Relaxed structures from a DFT study of NH3 adsorbed on α-cristobalite SiO2(101) with 4.9 OCH3 per nm²

They can include metastable forms and reference structures, such as a clean host or a free molecule. Learned potentials proposed many of the starting structures, and made any amorphous part.

A slab (C8H35NO64Si32), relaxed in r2SCAN+rVV10 with the first 40 atoms held:
140
Lattice="12.8567 0 0 -2.0524 12.6918 0 0 0 27" pbc="T T F"
H 7.08 2.814 5
H 3.353 5.987 5
H -0.375 9.16 5
H 8.755 12.333 5
H 1.73 0.184 5.474
H 10.859 3.357 5.474
H 7.132 6.53 5.474
H 3.405 9.703 5.474
O 5.86 1.102 6.332
O 2.133 4.275 6.332
O 11.262 7.448 6.332
O 7.535 10.621 6.332
Si 6.589 2.542 6.355
Si 2.862 5.715 6.355
Si -0.866 8.888 6.355
Si 8.264 12.061 6.355
Si 2.254 0.294 6.843
O 9.267 0.518 6.773
Si 11.383 3.467 6.843
O 5.539 3.691 6.773
Si 7.656 6.64 6.843
O 1.812 6.864 6.773
Si 3.929 9.813 6.843
O 10.941 10.037 6.773
O 0 2.816 6.898
O 9.129 5.989 6.898
O 5.402 9.162 6.898
O 1.675 12.335 6.898
Si 5.232 0.017 7.345
O 2.383 1.84 7.29
Si 1.505 3.19 7.345
O 11.512 5.013 7.29
Si 10.634 6.363 7.345
O 7.785 8.186 7.29
Si 6.907 9.536 7.345
O 4.058 11.358 7.29
O 7.806 2.577 7.414
O 4.078 5.75 7.414
O 0.351 8.923 7.414
O 9.48 12.096 7.414
Si 9.105 1.718 7.841
Si 5.376 4.89 7.843
Si 1.651 8.064 7.847
Si 10.776 11.238 7.841
O 10.406 2.675 7.865
O 6.678 5.848 7.865
O 2.952 9.022 7.865
O -0.773 12.189 7.867
O 5.267 0.645 8.836
O 1.537 3.83 8.828
O 10.674 7.001 8.828
O 6.924 10.165 8.838
O 8.917 1.108 9.32
O 5.183 4.266 9.318
O 1.47 7.473 9.338
O 10.55 10.64 9.321
Si 4.729 0.38 10.334
O 0.246 2.116 10.303
Si 0.986 3.551 10.319
O 9.328 5.319 10.296
Si 10.105 6.733 10.313
O 5.612 8.486 10.339
Si 6.382 9.906 10.338
O 1.941 11.632 10.338
O -0.054 4.707 10.745
O 9.079 7.905 10.722
Si 9.555 1.291 10.794
O 3.688 1.534 10.759
Si 5.812 4.429 10.797
Si 2.071 7.621 10.832
O -0.198 10.114 10.821
Si -1.666 10.791 10.794
O 5.356 11.073 10.779
O 11.015 0.612 10.876
O 7.28 3.765 10.884
O 3.545 6.973 10.934
O 9.71 2.853 11.171
O 5.957 5.992 11.177
O -1.504 12.338 11.222
Si 12.525 1.001 11.319
Si 8.792 4.176 11.298
Si 5.073 7.334 11.332
O 2.186 9.175 11.271
Si 1.29 10.522 11.302
O 5.944 0.424 11.398
O 2.21 3.601 11.372
O 11.318 6.759 11.38
O 7.606 9.944 11.393
O 8.558 0.571 11.834
Si 3.502 2.747 11.819
O 4.827 3.681 11.835
Si -0.242 5.906 11.819
O 1.079 6.846 11.842
Si 8.906 9.09 11.811
O 10.233 10.019 11.838
Si 5.217 12.295 11.836
O -0.241 1.621 12.807
O 8.886 4.755 12.809
O 5.21 7.877 12.849
O 1.268 11.15 12.799
H 3.914 10.12 13.138
O 3.215 2.232 13.324
O -0.527 5.377 13.318
O 8.64 8.53 13.306
O 5.128 11.81 13.373
H 4.278 0.501 13.75
H 0.645 3.702 13.715
H 9.787 6.851 13.744
H 10.146 3.459 13.837
H 6.542 6.562 13.756
H -0.387 10.33 13.759
C 9.167 3.932 13.94
C 0.692 10.449 13.895
C 4.312 10.778 13.912
H 0.869 0.306 13.966
C -0.089 0.832 13.991
C 5.596 7.071 13.957
H 10.597 8.412 14.024
H 1.148 9.461 14.017
H 11.948 0.116 14.104
C 4.18 1.53 14.102
H 5.158 2.019 14.057
H 8.402 3.159 14.064
C 0.456 4.703 14.105
H 1.395 5.265 14.122
C 9.644 7.878 14.086
H 4.825 6.328 14.186
H 7.126 11.674 14.288
H 8.036 10.335 14.41
H 3.484 11.224 14.467
H 4.927 10.181 14.587
N 7.952 11.292 14.741
H -0.092 1.517 14.839
H 9.17 4.574 14.821
H 5.724 7.73 14.816
H 0.868 11.036 14.798
H 3.832 1.528 15.136
H 0.068 4.63 15.121
H 9.306 7.875 15.122
H 7.739 11.242 15.731

A slab (C8H35NO64Si32), relaxed in r2SCAN+rVV10 with the first 40 atoms held:
140
Lattice="12.8567 0 0 -2.0524 12.6918 0 0 0 27" pbc="T T F"
H 7.08 2.814 5
H 3.353 5.987 5
H -0.375 9.16 5
H 8.755 12.333 5
H 1.73 0.184 5.474
H 10.859 3.357 5.474
H 7.132 6.53 5.474
H 3.405 9.703 5.474
O 5.86 1.102 6.332
O 2.133 4.275 6.332
O 11.262 7.448 6.332
O 7.535 10.621 6.332
Si 6.589 2.542 6.355
Si 2.862 5.715 6.355
Si -0.866 8.888 6.355
Si 8.264 12.061 6.355
Si 2.254 0.294 6.843
O 9.267 0.518 6.773
Si 11.383 3.467 6.843
O 5.539 3.691 6.773
Si 7.656 6.64 6.843
O 1.812 6.864 6.773
Si 3.929 9.813 6.843
O 10.941 10.037 6.773
O 0 2.816 6.898
O 9.129 5.989 6.898
O 5.402 9.162 6.898
O 1.675 12.335 6.898
Si 5.232 0.017 7.345
O 2.383 1.84 7.29
Si 1.505 3.19 7.345
O 11.512 5.013 7.29
Si 10.634 6.363 7.345
O 7.785 8.186 7.29
Si 6.907 9.536 7.345
O 4.058 11.358 7.29
O 7.806 2.577 7.414
O 4.078 5.75 7.414
O 0.351 8.923 7.414
O 9.48 12.096 7.414
Si 9.107 1.719 7.843
Si 5.376 4.89 7.842
Si 1.65 8.064 7.847
Si 10.776 11.238 7.84
O 10.406 2.678 7.864
O 6.678 5.848 7.865
O 2.952 9.022 7.865
O -0.773 12.188 7.867
O 5.264 0.644 8.836
O 1.53 3.827 8.829
O 10.672 7.006 8.826
O 6.916 10.171 8.835
O 8.941 1.108 9.326
O 5.181 4.268 9.317
O 1.469 7.472 9.337
O 10.546 10.639 9.319
Si 4.718 0.384 10.332
O 0.224 2.124 10.311
Si 0.975 3.555 10.32
O 9.324 5.327 10.292
Si 10.103 6.74 10.31
O 5.6 8.494 10.337
Si 6.373 9.913 10.335
O 1.92 11.641 10.337
O -0.059 4.717 10.744
O 9.078 7.912 10.722
Si 9.553 1.304 10.81
O 3.681 1.545 10.753
Si 5.808 4.437 10.796
Si 2.067 7.626 10.832
O -0.209 10.107 10.822
Si -1.672 10.792 10.792
O 5.353 11.082 10.782
O 7.276 3.772 10.885
O 3.54 6.977 10.94
O 11.011 0.626 10.951
O 9.704 2.868 11.178
O 5.954 6.001 11.171
O -1.5 12.342 11.21
Si 12.538 1.008 11.348
Si 8.786 4.19 11.3
Si 5.069 7.341 11.333
O 2.183 9.183 11.264
Si 1.279 10.524 11.3
O 5.93 0.426 11.398
O 2.202 3.606 11.37
O 11.314 6.769 11.378
O 7.602 9.947 11.381
O 8.539 0.586 11.836
Si 3.497 2.757 11.815
O 4.822 3.692 11.833
Si -0.247 5.915 11.819
O 1.073 6.856 11.844
Si 8.897 9.093 11.813
O 10.216 10.038 11.841
Si 5.203 12.301 11.841
O -0.177 1.606 12.838
O 8.878 4.78 12.804
O 5.212 7.885 12.849
O 1.253 11.149 12.799
H 3.898 10.125 13.132
H 8.41 11.881 13.19
O 3.209 2.244 13.318
O -0.538 5.388 13.317
O 8.631 8.54 13.308
O 5.104 11.82 13.377
H 1.149 0.278 13.737
H 4.26 0.505 13.745
H 0.708 3.757 13.673
H 6.541 6.549 13.73
H 9.806 6.865 13.693
H -0.377 10.269 13.75
H 10.04 3.393 13.833
C 0.695 10.433 13.895
C 4.288 10.784 13.909
C 0.291 0.903 13.995
C 9.121 3.972 13.954
C 5.621 7.092 13.958
H 1.19 9.465 14.027
C 4.159 1.531 14.105
H 5.139 2.018 14.08
H 8.285 3.29 14.136
C 0.445 4.721 14.109
C 9.623 7.866 14.085
H 10.562 8.427 14.092
H 1.347 5.333 14.203
H 4.838 6.381 14.237
N 8.233 11.723 14.178
H 8.301 10.717 14.297
H 7.247 11.943 14.287
H 12.342 0.297 14.414
H 3.454 11.225 14.459
H 4.898 10.187 14.588
H 0.615 1.65 14.719
H 9.23 4.639 14.808
H 5.809 7.766 14.794
H 0.838 11.032 14.795
H 3.795 1.52 15.133
H 0.016 4.564 15.099
H 9.245 7.794 15.105

A slab (C8H35NO64Si32), relaxed in r2SCAN+rVV10 with the first 40 atoms held:
140
Lattice="12.8567 0 0 -2.0524 12.6918 0 0 0 27" pbc="T T F"
H 7.08 2.814 5
H 3.353 5.987 5
H -0.375 9.16 5
H 8.755 12.333 5
H 1.73 0.184 5.474
H 10.859 3.357 5.474
H 7.132 6.53 5.474
H 3.405 9.703 5.474
O 5.86 1.102 6.332
O 2.133 4.275 6.332
O 11.262 7.448 6.332
O 7.535 10.621 6.332
Si 6.589 2.542 6.355
Si 2.862 5.715 6.355
Si -0.866 8.888 6.355
Si 8.264 12.061 6.355
Si 2.254 0.294 6.843
O 9.267 0.518 6.773
Si 11.383 3.467 6.843
O 5.539 3.691 6.773
Si 7.656 6.64 6.843
O 1.812 6.864 6.773
Si 3.929 9.813 6.843
O 10.941 10.037 6.773
O 0 2.816 6.898
O 9.129 5.989 6.898
O 5.402 9.162 6.898
O 1.675 12.335 6.898
Si 5.232 0.017 7.345
O 2.383 1.84 7.29
Si 1.505 3.19 7.345
O 11.512 5.013 7.29
Si 10.634 6.363 7.345
O 7.785 8.186 7.29
Si 6.907 9.536 7.345
O 4.058 11.358 7.29
O 7.806 2.577 7.414
O 4.078 5.75 7.414
O 0.351 8.923 7.414
O 9.48 12.096 7.414
Si 9.104 1.718 7.843
Si 5.376 4.89 7.843
Si 1.651 8.065 7.849
Si 10.776 11.239 7.84
O 10.407 2.674 7.865
O 6.678 5.847 7.865
O 2.952 9.022 7.864
O -0.773 12.189 7.867
O 5.263 0.64 8.837
O 1.54 3.831 8.829
O 10.667 7.002 8.829
O 6.935 10.168 8.832
O 8.906 1.114 9.325
O 5.18 4.27 9.319
O 1.474 7.477 9.342
O 10.546 10.648 9.322
Si 4.727 0.388 10.337
O 0.239 2.116 10.287
Si 0.982 3.551 10.316
O 9.328 5.311 10.289
Si 10.099 6.73 10.314
O 5.605 8.499 10.332
Si 6.379 9.917 10.325
O 1.948 11.637 10.37
O 3.685 1.548 10.744
O -0.06 4.706 10.74
O 9.074 7.899 10.735
O 5.365 11.098 10.741
Si 9.538 1.285 10.802
Si 5.801 4.44 10.801
Si 2.064 7.632 10.841
O -0.205 10.127 10.821
Si -1.674 10.795 10.795
O 11.005 0.615 10.873
O 7.268 3.773 10.896
O 3.54 6.989 10.954
O 9.686 2.845 11.195
O 5.949 6.004 11.173
O -1.519 12.343 11.24
Si 12.514 1.009 11.304
Si 8.782 4.18 11.302
Si 5.072 7.351 11.332
O 2.17 9.184 11.282
Si 1.28 10.53 11.326
O 5.947 0.453 11.395
O 2.195 3.591 11.383
O 11.311 6.753 11.382
O 7.602 9.951 11.382
O 8.563 0.539 11.847
Si 3.497 2.747 11.82
O 4.812 3.697 11.838
Si -0.246 5.903 11.818
O 1.071 6.846 11.842
Si 8.894 9.092 11.817
O 10.22 10.028 11.84
Si 5.192 12.288 11.829
O 12.585 1.646 12.791
O 8.884 4.785 12.801
O 1.211 11.149 12.827
O 5.235 7.895 12.85
O 3.221 2.211 13.318
O -0.526 5.37 13.316
O 8.617 8.558 13.314
O 4.928 11.748 13.325
H -0.686 10.89 13.635
H 0.69 3.733 13.738
H 9.816 6.903 13.714
H 6.22 10.167 13.748
H 4.334 0.508 13.76
H 6.621 6.634 13.753
H 0.404 9.497 13.823
C 0.35 10.59 13.814
H 10.066 3.47 13.887
C 5.641 7.072 13.948
C -0.079 0.897 13.983
H 5.172 2.052 14.045
C 9.104 3.982 13.957
H 3.849 9.006 14.03
H 10.157 12.653 13.969
H 0.983 0.677 14.115
C 4.209 1.537 14.1
H 8.307 3.244 14.082
C 0.47 4.732 14.116
H 1.392 5.32 14.134
H 4.911 6.276 14.126
C 9.597 7.896 14.112
C 5.954 11.154 14.129
H 6.845 11.789 14.141
H 10.523 8.477 14.154
H 3.048 10.339 14.428
H 12.432 1.504 14.82
H 9.114 4.645 14.822
H 5.692 7.712 14.828
N 3.342 9.44 14.796
H 0.665 10.965 14.788
H 2.499 8.891 14.925
H 3.866 1.54 15.135
H 0.078 4.658 15.131
H 9.192 7.804 15.12
H 5.556 11.047 15.136

A slab (C8H35NO64Si32), relaxed in r2SCAN+rVV10 with the first 40 atoms held:
140
Lattice="12.8567 0 0 -2.0524 12.6918 0 0 0 27" pbc="T T F"
H 7.08 2.814 5
H 3.353 5.987 5
H -0.375 9.16 5
H 8.755 12.333 5
H 1.73 0.184 5.474
H 10.859 3.357 5.474
H 7.132 6.53 5.474
H 3.405 9.703 5.474
O 5.86 1.102 6.332
O 2.133 4.275 6.332
O 11.262 7.448 6.332
O 7.535 10.621 6.332
Si 6.589 2.542 6.355
Si 2.862 5.715 6.355
Si -0.866 8.888 6.355
Si 8.264 12.061 6.355
Si 2.254 0.294 6.843
O 9.267 0.518 6.773
Si 11.383 3.467 6.843
O 5.539 3.691 6.773
Si 7.656 6.64 6.843
O 1.812 6.864 6.773
Si 3.929 9.813 6.843
O 10.941 10.037 6.773
O 0 2.816 6.898
O 9.129 5.989 6.898
O 5.402 9.162 6.898
O 1.675 12.335 6.898
Si 5.232 0.017 7.345
O 2.383 1.84 7.29
Si 1.505 3.19 7.345
O 11.512 5.013 7.29
Si 10.634 6.363 7.345
O 7.785 8.186 7.29
Si 6.907 9.536 7.345
O 4.058 11.358 7.29
O 7.806 2.577 7.414
O 4.078 5.75 7.414
O 0.351 8.923 7.414
O 9.48 12.096 7.414
Si 9.103 1.718 7.843
Si 5.376 4.89 7.842
Si 1.652 8.066 7.848
Si 10.777 11.238 7.842
O 10.407 2.673 7.866
O 6.678 5.847 7.866
O 2.954 9.021 7.864
O -0.775 12.191 7.866
O 5.265 0.655 8.829
O 1.536 3.824 8.832
O 10.665 6.998 8.832
O 6.933 10.163 8.835
O 8.9 1.114 9.325
O 5.177 4.267 9.316
O 1.474 7.486 9.344
O 10.567 10.635 9.322
Si 4.72 0.38 10.323
O 0.216 2.125 10.306
Si 0.977 3.55 10.32
O 9.327 5.311 10.301
Si 10.098 6.731 10.318
O 5.615 8.491 10.347
Si 6.382 9.913 10.331
O 1.955 11.622 10.315
O 3.671 1.532 10.741
O -0.056 4.714 10.74
O 9.075 7.903 10.738
O 5.362 11.088 10.747
Si 9.53 1.279 10.804
Si 5.798 4.429 10.797
Si 2.068 7.643 10.84
Si -1.658 10.794 10.799
O 10.995 0.606 10.87
O 7.267 3.766 10.889
O -0.189 10.132 10.859
O 3.54 6.992 10.956
O 9.682 2.839 11.199
O 5.946 5.992 11.176
O -1.513 12.348 11.217
Si 12.502 0.999 11.308
Si 8.778 4.174 11.304
Si 5.073 7.341 11.339
O 2.182 9.187 11.301
Si 1.306 10.549 11.331
O 5.939 0.451 11.381
O 2.191 3.582 11.386
O 11.31 6.757 11.386
O 7.605 9.954 11.387
O 8.552 0.532 11.847
Si 3.493 2.732 11.816
O 4.809 3.681 11.83
Si -0.246 5.908 11.817
O 1.072 6.852 11.838
Si 8.901 9.1 11.819
O 10.226 10.034 11.84
Si 5.178 12.285 11.826
O 12.561 1.59 12.815
O 8.868 4.775 12.807
O 1.303 11.25 12.784
O 5.228 7.864 12.868
O 3.225 2.203 13.319
O -0.512 5.379 13.319
O 8.63 8.564 13.318
O 4.894 11.755 13.322
H 6.733 6.674 13.679
H 9.785 6.882 13.73
H 6.036 10.06 13.714
H -0.414 10.531 13.722
H 4.405 0.542 13.753
H 0.496 3.616 13.759
H 10.025 3.43 13.887
C 5.74 7.052 13.927
C 0.64 10.737 13.94
H 1.089 0.595 13.989
C 0.017 0.802 13.96
C 9.076 3.967 13.961
H 1.46 5.093 13.956
H 1.846 7.394 13.964
H 3.254 8.193 14.03
H 10.268 12.55 13.961
C 4.227 1.559 14.108
H 5.167 2.118 14.078
H 8.262 3.247 14.09
C 0.463 4.659 14.076
H 5.068 6.212 14.129
C 9.618 7.895 14.101
H 10.566 8.441 14.087
C 5.858 11.061 14.111
H 6.806 11.607 14.142
H 1.131 9.833 14.304
N 2.465 7.893 14.595
H 0.691 11.506 14.712
H 12.595 1.376 14.844
H 9.106 4.628 14.826
H 5.808 7.68 14.816
H 3.866 1.529 15.136
H 0.175 4.718 15.125
H 9.251 7.852 15.127
H 5.459 10.982 15.122
H 2.821 7.209 15.252

A slab (C8H35NO64Si32), relaxed in r2SCAN+rVV10 with the first 40 atoms held:
140
Lattice="12.8567 0 0 -2.0524 12.6918 0 0 0 27" pbc="T T F"
H 7.08 2.814 5
H 3.353 5.987 5
H -0.375 9.16 5
H 8.755 12.333 5
H 1.73 0.184 5.474
H 10.859 3.357 5.474
H 7.132 6.53 5.474
H 3.405 9.703 5.474
O 5.86 1.102 6.332
O 2.133 4.275 6.332
O 11.262 7.448 6.332
O 7.535 10.621 6.332
Si 6.589 2.542 6.355
Si 2.862 5.715 6.355
Si -0.866 8.888 6.355
Si 8.264 12.061 6.355
Si 2.254 0.294 6.843
O 9.267 0.518 6.773
Si 11.383 3.467 6.843
O 5.539 3.691 6.773
Si 7.656 6.64 6.843
O 1.812 6.864 6.773
Si 3.929 9.813 6.843
O 10.941 10.037 6.773
O 0 2.816 6.898
O 9.129 5.989 6.898
O 5.402 9.162 6.898
O 1.675 12.335 6.898
Si 5.232 0.017 7.345
O 2.383 1.84 7.29
Si 1.505 3.19 7.345
O 11.512 5.013 7.29
Si 10.634 6.363 7.345
O 7.785 8.186 7.29
Si 6.907 9.536 7.345
O 4.058 11.358 7.29
O 7.806 2.577 7.414
O 4.078 5.75 7.414
O 0.351 8.923 7.414
O 9.48 12.096 7.414
Si 9.104 1.718 7.844
Si 5.376 4.893 7.843
Si 1.649 8.063 7.843
Si 10.78 11.238 7.842
O 10.407 2.675 7.866
O 6.681 5.845 7.865
O 2.951 9.02 7.865
O -0.776 12.195 7.865
O 5.258 0.654 8.83
O 1.536 3.828 8.83
O 10.667 6.992 8.833
O 6.938 10.16 8.839
O 8.911 1.12 9.33
O 5.179 4.291 9.326
O 1.437 7.457 9.321
O 10.594 10.636 9.327
Si 4.696 0.397 10.32
O 0.189 2.16 10.31
Si 0.967 3.576 10.317
O 9.328 5.325 10.332
Si 10.102 6.744 10.322
O 5.607 8.472 10.321
Si 6.366 9.892 10.328
O 1.872 11.67 10.321
O 3.671 1.571 10.734
O -0.054 4.754 10.727
O 9.084 7.926 10.725
O 5.351 11.078 10.741
Si 9.52 1.284 10.817
Si 5.788 4.47 10.811
Si 2.074 7.625 10.798
Si -1.651 10.816 10.811
O 10.988 0.622 10.916
O 7.255 3.795 10.909
O 3.534 6.954 10.864
O -0.189 10.145 10.927
O 9.662 2.845 11.221
O 5.943 6.02 11.222
O 2.224 9.188 11.182
O -1.507 12.377 11.201
Si 12.505 1.024 11.318
Si 8.767 4.184 11.322
Si 1.335 10.527 11.324
O 5.915 0.435 11.379
O 2.177 3.606 11.388
O 11.311 6.783 11.394
Si 5.028 7.361 11.356
O 7.575 9.931 11.408
O 8.529 0.53 11.843
Si 3.483 2.763 11.815
O 4.799 3.709 11.838
Si -0.233 5.943 11.813
O 1.078 6.891 11.839
Si 8.9 9.112 11.813
O 10.2 10.078 11.837
Si 5.159 12.274 11.816
O -0.245 1.617 12.822
O 8.846 4.763 12.845
O 1.458 11.093 12.837
O 5.049 7.9 12.864
O 3.215 2.226 13.316
O -0.506 5.396 13.311
O 8.69 8.546 13.318
O 4.873 11.749 13.316
H 5.677 7.393 13.497
H 4.353 0.53 13.713
H 0.683 3.74 13.73
H 7.417 6.206 13.744
H 10.289 3.611 13.803
H 9.94 6.954 13.804
H 2.75 9.739 13.752
H 5.896 9.998 13.765
H 0.965 0.28 13.855
H 10.686 8.56 13.934
C 0.018 0.812 13.967
H 5.164 2.077 14.049
C 9.269 3.969 13.954
C 1.831 10.293 13.956
H 6.823 11.501 14.019
H 12.069 0.09 14.134
C 4.207 1.546 14.083
H 8.599 3.116 14.103
H 5.546 4.743 14.058
C 0.498 4.752 14.095
H 1.434 5.318 14.074
C 9.762 7.995 14.082
C 5.835 11.037 14.094
H 1.033 9.591 14.213
N 6.669 6.476 14.378
H 0.084 1.477 14.829
H 9.243 4.604 14.841
H 2.001 10.965 14.798
C 5.983 5.289 14.894
H 3.858 1.511 15.116
H 0.133 4.706 15.122
H 7.095 7.015 15.122
H 9.484 8.05 15.136
H 5.506 11.069 15.133
H 6.636 4.606 15.449
H 5.168 5.598 15.55

A slab (C8H35NO64Si32), relaxed in r2SCAN+rVV10 with the first 40 atoms held:
140
Lattice="12.8567 0 0 -2.0524 12.6918 0 0 0 27" pbc="T T F"
H 7.08 2.814 5
H 3.353 5.987 5
H -0.375 9.16 5
H 8.755 12.333 5
H 1.73 0.184 5.474
H 10.859 3.357 5.474
H 7.132 6.53 5.474
H 3.405 9.703 5.474
O 5.86 1.102 6.332
O 2.133 4.275 6.332
O 11.262 7.448 6.332
O 7.535 10.621 6.332
Si 6.589 2.542 6.355
Si 2.862 5.715 6.355
Si -0.866 8.888 6.355
Si 8.264 12.061 6.355
Si 2.254 0.294 6.843
O 9.267 0.518 6.773
Si 11.383 3.467 6.843
O 5.539 3.691 6.773
Si 7.656 6.64 6.843
O 1.812 6.864 6.773
Si 3.929 9.813 6.843
O 10.941 10.037 6.773
O 0 2.816 6.898
O 9.129 5.989 6.898
O 5.402 9.162 6.898
O 1.675 12.335 6.898
Si 5.232 0.017 7.345
O 2.383 1.84 7.29
Si 1.505 3.19 7.345
O 11.512 5.013 7.29
Si 10.634 6.363 7.345
O 7.785 8.186 7.29
Si 6.907 9.536 7.345
O 4.058 11.358 7.29
O 7.806 2.577 7.414
O 4.078 5.75 7.414
O 0.351 8.923 7.414
O 9.48 12.096 7.414
Si 9.104 1.716 7.847
Si 5.377 4.892 7.846
Si 1.649 8.065 7.843
Si 10.778 11.238 7.841
O 10.406 2.675 7.865
O 6.68 5.848 7.865
O 2.953 9.018 7.866
O -0.775 12.193 7.866
O 5.254 0.661 8.824
O 1.527 3.822 8.834
O 10.675 6.995 8.83
O 6.94 10.168 8.834
O 8.913 1.109 9.329
O 5.186 4.304 9.336
O 1.446 7.468 9.328
O 10.576 10.635 9.324
Si 4.698 0.414 10.318
O 0.169 2.164 10.326
Si 0.954 3.576 10.321
O 9.319 5.333 10.322
Si 10.095 6.749 10.312
O 5.619 8.504 10.336
Si 6.367 9.938 10.325
O 1.877 11.681 10.326
O 3.664 1.586 10.719
O -0.061 4.763 10.727
O 9.076 7.94 10.689
O 5.349 11.117 10.72
Si 9.503 1.282 10.825
Si 5.783 4.477 10.829
Si 2.054 7.645 10.813
Si -1.659 10.814 10.803
O 10.974 0.621 10.942
O 7.251 3.817 10.939
O 3.519 6.973 10.912
O -0.193 10.148 10.892
O 9.655 2.849 11.198
O 5.915 6.035 11.239
O 2.206 9.202 11.214
O -1.517 12.375 11.195
Si 12.493 1.019 11.331
Si 8.775 4.196 11.329
Si 5.03 7.384 11.327
Si 1.317 10.547 11.323
O 5.915 0.468 11.37
O 2.163 3.609 11.392
O 11.299 6.795 11.391
O 7.582 9.964 11.401
Si 3.474 2.767 11.812
O 4.782 3.723 11.846
Si -0.253 5.948 11.815
O 1.062 6.899 11.848
Si 8.896 9.113 11.786
O 10.206 10.066 11.838
Si 5.137 12.279 11.845
O 8.511 0.543 11.855
O -0.24 1.588 12.844
O 8.912 4.777 12.836
O 5.091 8.006 12.826
O 1.38 11.124 12.835
O 3.202 2.213 13.306
O -0.527 5.402 13.311
O 8.635 8.535 13.277
O 4.819 11.718 13.305
H 8.057 11.591 13.601
H 4.398 0.555 13.706
H 0.628 3.717 13.706
H 9.816 6.891 13.743
H 1.16 0.35 13.759
H 10.138 3.439 13.848
H 3.559 7.008 13.825
H 5.506 11.161 13.811
C 0.19 0.811 13.958
C 9.182 3.956 13.967
C 4.612 7.284 13.952
H 10.58 8.475 14.027
H 1.172 9.399 13.994
H 2.807 10.123 13.952
C 1.736 10.337 13.968
C 4.2 1.557 14.088
H 5.132 2.128 14.092
H 8.388 3.219 14.118
C 0.459 4.725 14.088
H 1.407 5.272 14.081
H 5.2 6.376 14.116
C 9.642 7.915 14.076
H 6.928 9.533 14.115
H 12.315 0.033 14.195
N 6.683 10.385 14.614
C 7.839 11.288 14.626
H 0.285 1.483 14.811
H 9.235 4.606 14.841
H 4.698 7.93 14.827
H 1.5 10.917 14.86
H 3.822 1.487 15.109
H 0.09 4.668 15.112
H 9.285 7.906 15.107
H 8.742 10.838 15.052
H 7.59 12.189 15.189
H 6.433 10.12 15.559

A slab (C8H32O64Si32), relaxed in r2SCAN+rVV10 with the first 40 atoms held:
136
Lattice="12.8567 0 0 -2.0524 12.6918 0 0 0 27" pbc="T T F"
H 7.08 2.814 5
H 3.353 5.987 5
H -0.375 9.16 5
H 8.755 12.333 5
H 1.73 0.184 5.474
H 10.859 3.357 5.474
H 7.132 6.53 5.474
H 3.405 9.703 5.474
O 5.86 1.102 6.332
O 2.133 4.275 6.332
O 11.262 7.448 6.332
O 7.535 10.621 6.332
Si 6.589 2.542 6.355
Si 2.862 5.715 6.355
Si -0.866 8.888 6.355
Si 8.264 12.061 6.355
Si 2.254 0.294 6.843
O 9.267 0.518 6.773
Si 11.383 3.467 6.843
O 5.539 3.691 6.773
Si 7.656 6.64 6.843
O 1.812 6.864 6.773
Si 3.929 9.813 6.843
O 10.941 10.037 6.773
O 0 2.816 6.898
O 9.129 5.989 6.898
O 5.402 9.162 6.898
O 1.675 12.335 6.898
Si 5.232 0.017 7.345
O 2.383 1.84 7.29
Si 1.505 3.19 7.345
O 11.512 5.013 7.29
Si 10.634 6.363 7.345
O 7.785 8.186 7.29
Si 6.907 9.536 7.345
O 4.058 11.358 7.29
O 7.806 2.577 7.414
O 4.078 5.75 7.414
O 0.351 8.923 7.414
O 9.48 12.096 7.414
Si 9.105 1.719 7.841
Si 5.376 4.89 7.843
Si 1.65 8.064 7.846
Si 10.776 11.237 7.84
O 10.407 2.676 7.864
O 6.678 5.847 7.865
O 2.952 9.022 7.865
O -0.774 12.189 7.867
O 5.27 0.642 8.837
O 1.539 3.831 8.828
O 10.673 7.003 8.828
O 6.922 10.166 8.837
O 8.919 1.111 9.321
O 5.181 4.267 9.318
O 1.468 7.471 9.336
O 10.549 10.635 9.319
Si 4.735 0.38 10.337
O 0.242 2.124 10.305
Si 0.989 3.557 10.319
O 9.329 5.326 10.297
Si 10.108 6.74 10.315
O 5.617 8.491 10.347
Si 6.385 9.912 10.339
O 1.934 11.638 10.341
O -0.049 4.713 10.745
O 9.088 7.915 10.731
Si 9.551 1.296 10.797
O 3.695 1.539 10.757
Si 5.813 4.432 10.795
Si 2.075 7.622 10.828
O -0.198 10.11 10.818
Si -1.665 10.787 10.79
O 5.362 11.08 10.779
O 11.013 0.617 10.884
O 7.281 3.766 10.878
O 3.548 6.973 10.925
O 9.711 2.86 11.172
O 5.961 5.994 11.173
O -1.499 12.34 11.205
Si 12.527 0.999 11.308
Si 8.791 4.181 11.295
Si 5.074 7.335 11.333
O 2.191 9.177 11.263
Si 1.291 10.52 11.299
O 5.946 0.42 11.404
O 2.213 3.6 11.373
O 11.323 6.763 11.38
O 7.615 9.956 11.385
O 8.556 0.58 11.838
Si 3.507 2.749 11.818
O 4.83 3.686 11.837
Si -0.237 5.912 11.819
O 1.084 6.85 11.843
Si 8.905 9.099 11.823
O 10.233 10.033 11.847
Si 5.222 12.293 11.849
O -0.231 1.594 12.811
O 8.876 4.764 12.805
O 1.264 11.138 12.801
O 5.197 7.866 12.855
H 3.903 10.123 13.136
O 3.217 2.23 13.322
O -0.52 5.379 13.318
O 8.634 8.546 13.314
O 5.131 11.801 13.379
H 0.656 3.708 13.714
H 6.562 6.571 13.743
H 9.777 6.854 13.717
H -0.318 10.167 13.747
H 4.275 0.497 13.752
H 0.977 0.297 13.89
H 10.112 3.476 13.867
C 9.13 3.948 13.945
C 0.742 10.397 13.898
C 4.308 10.775 13.912
C 0.005 0.792 13.963
C 5.612 7.066 13.957
H 1.292 9.461 14.038
H 12.077 0.039 14.088
C 4.182 1.528 14.101
H 5.162 2.012 14.05
H 8.364 3.174 14.055
C 0.467 4.71 14.102
H 1.405 5.272 14.114
C 9.615 7.865 14.094
H 10.567 8.405 14.086
H 4.856 6.312 14.197
H 3.483 11.223 14.47
H 4.915 10.167 14.584
H 0.007 1.451 14.831
H 9.112 4.593 14.823
H 5.744 7.727 14.813
H 0.845 11.008 14.795
H 3.838 1.532 15.135
H 0.083 4.638 15.12
H 9.245 7.817 15.118
